Relaxed structures: amorphous In44Sn26Zn16Al14 oxide

A learned potential made each cell by melting and quenching, and DFT then relaxed it at 0 K.

A cell of the glass, with its volume free (Al5In17O59Sn10Zn6), relaxed in r2SCAN+rVV10:
97
Lattice="10.7739 0 0 0 10.7739 0 0 0 10.7739" pbc="T T T"
Al 3.411 4.077 0.111
In 10.552 3.438 0.238
In 6.472 4.961 0.214
O 9.967 9.757 0.297
In 5.565 1.697 0.729
O 0.993 7.904 0.669
O 6.296 7.002 0.809
O 2.843 5.591 0.9
O 3.735 8.588 0.854
Al 10.185 0.605 1.193
O 4.899 3.943 1.289
O 10.564 5.186 1.314
O 1.195 0.652 1.453
O 9.494 2.195 1.654
O 8.747 7.657 1.683
O 6.202 9.435 1.799
O 7.786 4.558 1.855
O 4.234 0.901 2.143
Sn 10.609 8.645 2.118
O 6.875 1.401 2.446
In 1.517 5.518 2.498
Sn 9.225 5.773 2.669
Sn 6.806 7.738 2.697
O 9.702 10.363 2.707
O 1.765 3.531 2.814
In 3.534 8.037 2.787
In 2.446 0.291 2.996
Sn 8.149 2.853 3.064
Zn 5.185 4.491 3.053
O 1.555 9.151 3.164
Sn 5.619 0.013 3.32
O 0.006 6.958 3.317
O 5.153 6.659 3.383
O 7.892 6.639 3.957
O 4.041 9.675 3.974
O 9.355 4.272 4.07
O 2.523 6.733 4.111
O 6.65 3.785 4.244
O 6.901 9.367 4.221
Al 2.303 3.178 4.416
O 3.902 4.005 4.56
In 8.713 10.454 4.612
O 2.385 1.424 4.688
O 8.809 1.724 4.684
O 5.358 0.973 5.076
In 1.255 8.303 5.094
In 4.127 6.049 5.302
O 10.141 9.227 5.334
In 7.503 5.398 5.603
In 10.074 3.046 5.726
O 1.231 3.807 5.67
In 5.369 2.888 5.763
In 3.554 0.309 6.094
Zn 6.157 8.979 6.116
O 5.487 7.249 6.417
O 2.476 9.355 6.429
O 5.659 4.798 6.554
O 0.421 7.291 6.695
O 7.878 9.792 6.745
O 8.571 4.012 6.913
O 8.464 6.796 6.854
Sn 9.476 8.52 7.109
O 3.419 2.287 7.217
O 3.172 5.916 7.174
O 4.98 10.064 7.352
O 0.076 2.037 7.453
O 6.157 2.201 7.654
Al 1.582 6.463 7.697
In 1.691 3.374 7.755
Sn 5.151 6.081 8.132
O 0.648 5.099 8.234
Zn 3.38 9.048 8.18
O 10.411 9.999 8.224
In 9.387 5.676 8.366
In 6.706 10.753 8.399
Al 10.099 0.931 8.576
O 8.39 1.246 8.616
Sn 7.691 3.151 8.593
Zn 4.624 2.753 8.71
O 6.956 5.394 8.939
O 1.931 7.639 8.94
O 9.773 7.651 9.119
O 4.551 7.68 9.242
O 4.339 4.673 9.413
O 2.195 10.209 9.446
O 7.154 8.905 9.497
O 9.152 4.073 9.641
Sn 0.607 8.963 9.736
O 5.479 0.044 10.164
O 10.652 1.357 10.208
O 1.74 3.402 10.163
O 6.697 2.947 10.302
O 3.861 2.287 10.425
In 2.117 1.207 10.453
Zn 2.84 7.157 10.608
Zn 8.549 8.3 10.577
Sn 5.52 8.83 10.691

A cell of the glass, with its volume free (Al6In18O62Sn10Zn6), relaxed in r2SCAN+rVV10:
102
Lattice="10.84 0 0 0 10.84 0 0 0 10.84" pbc="T T T"
Sn 9.546 5.625 0.087
O 2.651 8.367 0.13
O 7.538 9.589 0.059
O 7.864 6.711 0.182
Zn 6.369 0.422 0.294
In 8.985 2.365 0.379
O 9.925 8.478 0.532
O 5.01 9.915 0.503
O 7.914 4.134 0.739
Sn 3.137 10.138 0.939
In 1.377 4.501 1.036
In 10.218 10.545 1.175
O 2.878 6.019 1.32
In 0.947 7.673 1.315
O 5.6 5.001 1.603
In 8 8.327 1.648
O 7.387 1.443 1.659
O 4.734 2.224 1.685
O 1.253 9.896 1.674
O 10.284 1.714 1.851
O 10.486 5.479 1.876
In 6.432 3.293 2.333
O 1.6 3.12 2.62
Zn 4.217 5.731 2.705
O 3.372 0.072 2.807
O 9.076 9.919 2.839
O 6.256 9.065 3.1
O 8.161 6.982 3.178
In 3.381 2.203 3.263
O 0.472 7.738 3.313
In 7.387 0.187 3.424
Sn 10.819 2.457 3.641
Zn 1.641 10.054 3.594
O 4.026 4.11 3.847
In 9.951 6.107 3.852
O 9.502 3.985 4
O 2.838 8.591 4.109
O 5.333 6.394 4.241
In 4.535 9.773 4.205
O 0.681 0.658 4.406
O 5.678 0.842 4.369
O 8.956 1.447 4.414
O 6.672 3.71 4.414
Sn 6.876 7.718 4.58
Al 1.512 7.673 4.93
O 0.892 5.976 5.04
In 9.769 10.238 4.999
O 3.331 1.528 5.272
O 7.768 9.63 5.28
Sn 8.288 3.091 5.395
O 0.863 3.171 5.44
Sn 5.058 4.748 5.431
O 0.369 8.862 5.614
Al 4.987 1.556 5.839
O 8.225 6.858 5.776
O 5.357 8.583 5.867
Al 1.537 4.71 6.016
In 1.494 1.421 6.435
O 3.273 4.829 6.412
O 2.327 7.626 6.645
O 5.447 3.09 6.685
O 8.725 4.477 6.745
O 7.868 1.861 6.942
O 10.332 0.011 6.968
O 5.632 6.038 7.011
O 5.301 0.401 7.069
Al 0.685 9.482 7.246
In 6.737 9.73 7.174
Sn 4.151 7.468 7.332
O 2.113 10.476 7.45
Sn 7.758 6.162 7.571
O 1.084 4.905 7.745
O 10.703 2.176 7.992
Al 9.222 1.031 8.111
O 2.729 2.167 8.084
In 10.074 4.095 8.293
O 7.327 7.951 8.398
O 8.204 10.448 8.42
In 3.84 0.181 8.536
Sn 6.517 2.731 8.456
In 3.149 4.234 8.493
O 0.097 8.468 8.522
O 4.717 9.001 8.518
Zn 1.014 6.756 8.596
O 9.455 6.073 8.845
O 7.214 4.703 8.881
O 3.154 6.376 8.957
O 8.284 2.211 9.3
In 9.058 8.81 9.412
O 5.507 1.34 9.59
O 5.001 3.921 9.623
In 1.162 1.822 9.659
O 10.28 0.652 10.136
Zn 5.935 8.651 10.085
O 2.792 0.658 10.376
O 2.364 3.421 10.414
O 10.426 3.791 10.436
O 0.697 6.261 10.542
O 5.207 6.925 10.558
Sn 6.359 5.29 10.66
Al 3.467 6.857 10.661
Zn 4.137 2.485 10.757

A cell of the glass, with its volume free (Al5In17O60Sn10Zn7), relaxed in r2SCAN+rVV10:
99
Lattice="10.8253 0 0 0 10.8253 0 0 0 10.8253" pbc="T T T"
Sn 7.337 5.951 0.47
O 9.277 8.395 0.592
O 1.084 8.902 0.554
O 9.201 5.292 0.715
O 3.728 10.372 0.681
O 6.148 4.344 0.77
In 5.713 0.427 0.914
O 3.697 7.224 0.851
O 10.411 0.969 0.956
O 1.327 5.858 1.022
Al 7.614 8.937 1.146
O 3.294 4.333 1.26
O 7.4 1.671 1.443
O 2.166 1.908 1.66
In 10.432 9.882 1.884
In 1.737 7.666 2.17
O 6.093 9.361 2.186
In 4.721 3.342 2.305
O 6.987 6.695 2.332
Sn 3.049 0.18 2.485
O 4.748 1.311 2.502
Al 1.977 4.679 2.452
Zn 9.677 5.173 2.531
In 4.847 7.758 2.534
O 8.469 9.835 2.456
In 0.257 2 2.637
O 0.392 4.017 2.83
O 3.145 8.994 3.09
O 1.09 0.116 3.222
In 7.636 2.235 3.43
O 0.184 8.548 3.428
O 2.128 6.128 3.479
O 3.013 3.672 3.818
O 5.999 3.615 3.851
O 8.622 4.076 3.857
O 9.575 1.401 3.959
In 6.969 5.424 4.04
In 7.191 9.817 4.078
O 9.737 6.271 4.181
O 4.939 6.508 4.238
O 3.345 0.466 4.543
Al 10.003 7.869 4.715
O 6.797 0.866 4.751
In 3.044 5.347 5.106
In 0.998 9.955 5.058
Zn 3.111 2.232 5.182
O 8.618 8.806 5.227
In 10.214 4.656 5.336
O 5.594 9.144 5.348
Al 9.885 1.659 5.665
O 0.384 2.862 5.728
O 7.117 6.3 5.921
Sn 5.278 7.299 6.146
O 0.311 8.192 6.052
Sn 3.952 10.133 6.092
O 10.342 0.112 6.428
O 8.498 2.347 6.439
O 3.388 8.191 6.413
O 1.327 5.426 6.46
O 4.367 5.583 6.669
O 2.07 10.759 6.666
In 6.672 1.43 6.763
O 3.165 3.244 6.82
O 4.692 0.855 7.042
Zn 8.875 9.661 6.968
O 9.344 4.983 7.275
In 1.556 7.319 7.525
Al 4.476 4.124 7.6
O 5.999 3.267 7.7
In 1.301 3.628 7.672
O 7.294 10.475 7.735
Sn 7.967 6.359 7.764
O 6.165 7.466 7.959
Zn 9.056 3.203 8.087
Sn 0.746 0.327 8.228
O 10.779 2.232 8.4
O 8.65 8.182 8.425
O 1.301 9.184 8.724
Zn 4.157 0.767 8.932
Sn 6.616 9.1 9.047
O 4.672 9.649 9.038
O 0.024 6.741 9.085
O 2.882 6.992 9.144
O 2.288 1.136 9.24
O 4.373 4.477 9.339
O 9.933 10.501 9.311
O 7.339 5.28 9.351
O 8.003 2.556 9.519
Sn 6.212 3.445 9.765
O 1.559 4.169 9.762
Sn 10.413 8.551 9.797
O 5.168 1.803 10.213
In 3.053 8.861 10.208
Zn 10.819 5.396 10.467
Sn 3.037 5.556 10.507
In 8.718 1.037 10.665
Zn 2.001 2.362 10.664
O 7.279 10.241 10.653
O 6.746 7.803 10.754

A cell of the glass, with its volume free (Al6In16O59Sn10Zn6), relaxed in r2SCAN+rVV10:
97
Lattice="10.7715 0 0 0 10.7715 0 0 0 10.7715" pbc="T T T"
O 6.404 4.194 0.024
In 3.634 1.207 0.231
O 5.869 1.406 0.317
O 5.433 7.353 0.279
O 2.518 8.289 0.427
In 1.799 4.143 0.549
O 8.304 10.32 0.546
O 1.112 10.732 0.789
O 8.542 7.073 0.924
Zn 4.839 3.954 1.109
Sn 3.688 6.841 1.209
In 10.701 6.765 1.209
O 8.556 3.864 1.33
In 7.25 5.602 1.42
O 3.316 2.88 1.646
In 9.992 10.491 1.749
In 7.492 2.22 1.913
O 1.962 5.956 1.886
O 3.863 0.002 1.957
O 0.895 3.242 2.229
O 5.043 5.633 2.228
O 9.554 1.674 2.3
In 2.131 9.555 2.27
Al 9.959 3.66 2.41
O 0.103 8.581 2.469
O 5.731 3.017 2.85
O 10.203 5.45 2.773
O 6.788 0.53 2.853
O 3.288 7.933 3.002
Sn 4.892 1.174 3.204
Al 2.289 3.08 3.314
O 7.389 5.745 3.576
Zn 2.187 6.329 3.848
O 0.939 10.721 3.756
O 5.918 9.026 4.018
O 9.023 10.319 3.992
O 3.28 1.831 4.111
O 9.182 3.388 4.092
In 5.247 4.672 4.147
O 2.993 4.53 4.253
Zn 10.583 9.161 4.318
In 9.979 1.527 4.433
In 9.377 5.359 4.629
Zn 4.063 8.702 4.59
In 6.808 7.336 4.707
Sn 7.186 10.481 4.726
O 1.111 2.764 4.831
O 5.529 0.793 5.091
In 1.911 0.801 5.4
O 5.099 6.423 5.418
O 0.628 5.641 5.502
O 2.704 7.399 5.611
O 6.289 3.768 5.714
O 3.243 10.01 5.688
O 10.409 8.213 5.904
O 8.182 6.249 6.124
Sn 1.842 4.135 6.155
O 7.386 8.856 6.2
O 10.542 0.793 6.269
O 7.76 0.78 6.56
In 5.303 2.16 6.655
Al 4.009 6.741 6.778
O 3.583 3.441 6.866
Sn 1.132 7.218 6.902
Sn 8.896 7.859 7.225
In 6.93 4.935 7.302
O 2.345 1.089 7.404
O 2.591 5.79 7.514
Zn 6.688 10.18 7.593
O 4.455 8.316 7.692
Sn 3.417 10.141 7.676
O 5.102 0.436 7.818
O 0.732 3.529 7.784
Sn 9.354 0.736 7.88
O 10.335 6.657 8.042
O 5.191 5.96 8.066
O 1.708 8.87 8.055
O 9.05 9.557 8.345
O 5.782 3.256 8.434
Al 1.393 2.042 8.53
O 8.356 4.121 8.593
O 7.586 7.203 8.711
In 3.91 4.29 8.775
Zn 10.176 4.812 8.858
O 0.119 0.969 9.124
Sn 5.672 7.668 9.166
O 7.876 1.464 9.324
Al 7.173 3.161 9.544
O 6.503 9.557 9.498
O 3.108 10.474 9.657
O 2.561 2.675 9.758
Sn 1.367 9.454 9.996
In 8.526 8.512 10.255
Al 6.994 0.269 10.37
O 10.582 8.355 10.471
O 0.163 5.115 10.581
O 3.55 5.187 10.605

A cell of the glass, with its volume free (Al5In17O59Sn10Zn6), relaxed in r2SCAN+rVV10:
97
Lattice="10.7144 0 0 0 10.7144 0 0 0 10.7144" pbc="T T T"
Zn 9.314 0.024 0.011
O 4.804 6.246 0.009
In 7.241 3.02 0.066
In 1.565 1.03 0.395
In 1.051 7.781 0.454
O 2.21 9.566 0.537
O 9.927 6.641 0.557
Sn 0.006 4.799 0.687
Sn 4.136 3.117 0.829
O 8.103 1.278 0.997
O 0.757 2.981 1.305
O 8.866 4.028 1.33
Al 8.687 7.643 1.291
O 5.874 3.899 1.614
O 0.017 0.418 1.661
O 3.136 1.599 1.707
O 8.753 9.388 1.687
Sn 3.775 9.203 1.867
O 3.141 4.35 1.987
In 4.366 5.987 2.035
O 2.783 7.377 2.112
In 9.604 2.201 2.223
O 5.432 7.942 2.169
O 0.277 8.188 2.426
O 5.174 10.706 2.371
In 7.22 0.081 2.556
O 7.926 6.81 2.622
Al 10.275 9.728 2.584
O 0.275 5.27 2.736
Zn 9.049 5.31 3.04
In 1.632 3.673 3.326
O 7.846 1.887 3.545
O 2.848 9.959 3.521
Sn 3.912 1.008 3.584
In 6.495 3.764 3.615
In 1.333 6.938 3.747
O 5.425 5.699 3.869
Sn 6.476 7.55 3.918
O 10.584 2.49 4.105
O 7.333 9.371 4.075
O 10.112 10.257 4.232
O 2.379 2.035 4.399
O 5.135 2.451 4.386
O 8.259 4.444 4.547
O 2.407 5.229 4.543
Zn 0.807 0.748 4.728
O 10.459 7.202 5.233
O 4.626 0.2 5.335
In 8.875 2.482 5.321
In 9.003 8.922 5.395
O 7.689 7.096 5.478
O 2.288 7.726 5.508
O 5.149 7.806 5.644
In 4.016 5.877 5.675
In 3.443 9.374 5.921
Al 5.338 1.64 6.093
O 1.82 0.293 6.345
In 9.326 5.822 6.333
O 7.036 2.148 6.383
Zn 2.398 2.255 6.383
O 5.874 5.42 6.81
Al 1.03 7.674 6.798
O 9.549 1.099 6.948
O 4.177 2.703 6.94
Al 6.544 7.177 6.934
O 9.077 3.892 7.009
O 7.747 9.365 7.024
O 10.396 8.875 7.178
O 1.154 3.162 7.532
Zn 7.104 3.895 7.494
O 3.164 5.629 7.642
O 0.461 6.195 7.583
O 5.586 0.579 7.73
Sn 7.586 0.554 7.82
O 8.18 6.785 7.883
O 2.302 8.75 7.877
In 0.845 10.43 8.117
Sn 10.036 2.6 8.338
O 5.557 7.556 8.398
Sn 1.592 4.869 8.622
Sn 8.916 8.432 8.709
In 4.288 1.816 8.821
In 4.824 5.319 8.806
O 8.16 2.177 9
O 2.637 0.622 9.256
O 6.475 4.228 9.26
Zn 3.237 9.432 9.422
O 8.04 10.12 9.414
O 10.538 4.141 9.516
O 0.008 1.074 9.554
O 3.353 3.671 9.698
O 10.525 8.998 9.838
Sn 5.872 7.852 10.317
O 1.604 5.832 10.455
O 7.782 7.715 10.484
O 5.372 1.894 10.571
O 4.692 9.35 10.662

A cell of the glass, with its volume free (Al5In17O59Sn10Zn6), relaxed in r2SCAN+rVV10:
97
Lattice="10.717 0 0 0 10.717 0 0 0 10.717" pbc="T T T"
O 10.243 3.252 0.067
O 2.328 4.526 0.194
O 9.001 0.565 0.256
O 4.212 0.405 0.447
O 1.345 10.096 0.661
O 2.643 7.308 0.944
O 1.914 2.102 0.989
Sn 9.641 5.042 1.021
In 0.118 1.058 1.108
O 6.507 10.364 1.238
In 6.652 5.715 1.343
O 5.377 7.43 1.28
O 4.613 3.301 1.378
O 8.548 6.764 1.48
Zn 8.104 0.427 2.144
In 5.301 1.377 2.082
Sn 2.782 3.423 2.323
O 0.505 4.708 2.308
In 1.86 8.895 2.26
Zn 3.973 6.694 2.436
Zn 5.688 8.972 2.468
O 8.694 4.278 2.657
O 0.303 7.571 2.742
O 7.124 1.973 2.8
O 10.02 1.59 2.965
O 9.341 9.798 2.99
Sn 9.031 7.826 3.124
O 3.04 5.221 3.152
O 6.111 5.266 3.269
O 3.883 2.121 3.442
O 3.558 8.417 3.41
O 7.045 7.932 3.624
O 1.511 10.543 3.647
O 5.297 10.535 3.633
Sn 10.251 3.482 3.684
In 1.247 6.072 3.861
O 1.492 2.931 4.01
In 6.978 3.539 4.124
Sn 10.401 0.195 4.476
In 3.289 0.521 4.535
Al 6.434 6.511 4.541
O 9.278 6.987 4.943
O 8.839 3.417 5.143
O 8.549 0.429 5.244
O 4.901 6.921 5.222
O 0.275 4.764 5.289
O 1.985 7.331 5.265
Al 3.62 8.135 5.257
In 6.521 10.495 5.285
O 7.015 5.318 5.749
O 6.371 1.948 5.829
O 4.13 9.841 5.866
O 0.121 9.651 6.006
O 0.184 1.66 6.076
Sn 1.615 3.304 6.109
O 3.01 1.855 6.223
In 9.149 5.285 6.404
O 7.319 8.966 6.415
O 2.928 4.898 6.483
In 8.454 2.011 6.618
In 9.332 8.365 6.572
Zn 4.845 5.578 6.704
O 3.405 7.975 7.139
In 4.784 2.136 7.23
Sn 1.986 6.565 7.174
O 0.023 6.737 7.349
In 0.477 0.189 7.667
Al 3.913 9.599 7.718
O 0.837 3.814 7.929
O 8.393 3.758 7.932
O 5.139 0.277 8.046
O 5.29 3.957 8.016
Zn 6.743 8.178 8.038
O 8.34 6.767 8.062
O 5.57 6.707 8.193
O 2.385 10.288 8.335
O 8.968 0.998 8.361
In 6.969 5.201 8.693
O 10.019 9.212 8.698
O 2.49 6.498 9.124
Zn 9.962 7.238 9.121
O 3.184 2.296 9.214
O 4.575 9.072 9.38
O 7.36 9.475 9.398
O 0.735 1.247 9.524
Al 8.876 10.313 9.46
Sn 1.348 3.215 9.736
In 8.438 2.577 9.828
O 6.416 1.926 10.003
In 4.382 7.14 10.005
Sn 5.831 10.613 10.011
Sn 2.555 0.457 10.135
In 4.742 3.411 10.082
O 5.455 5.34 10.388
O 0.023 6.194 10.494
O 7.953 4.618 10.61
Al 1.762 6.179 10.679
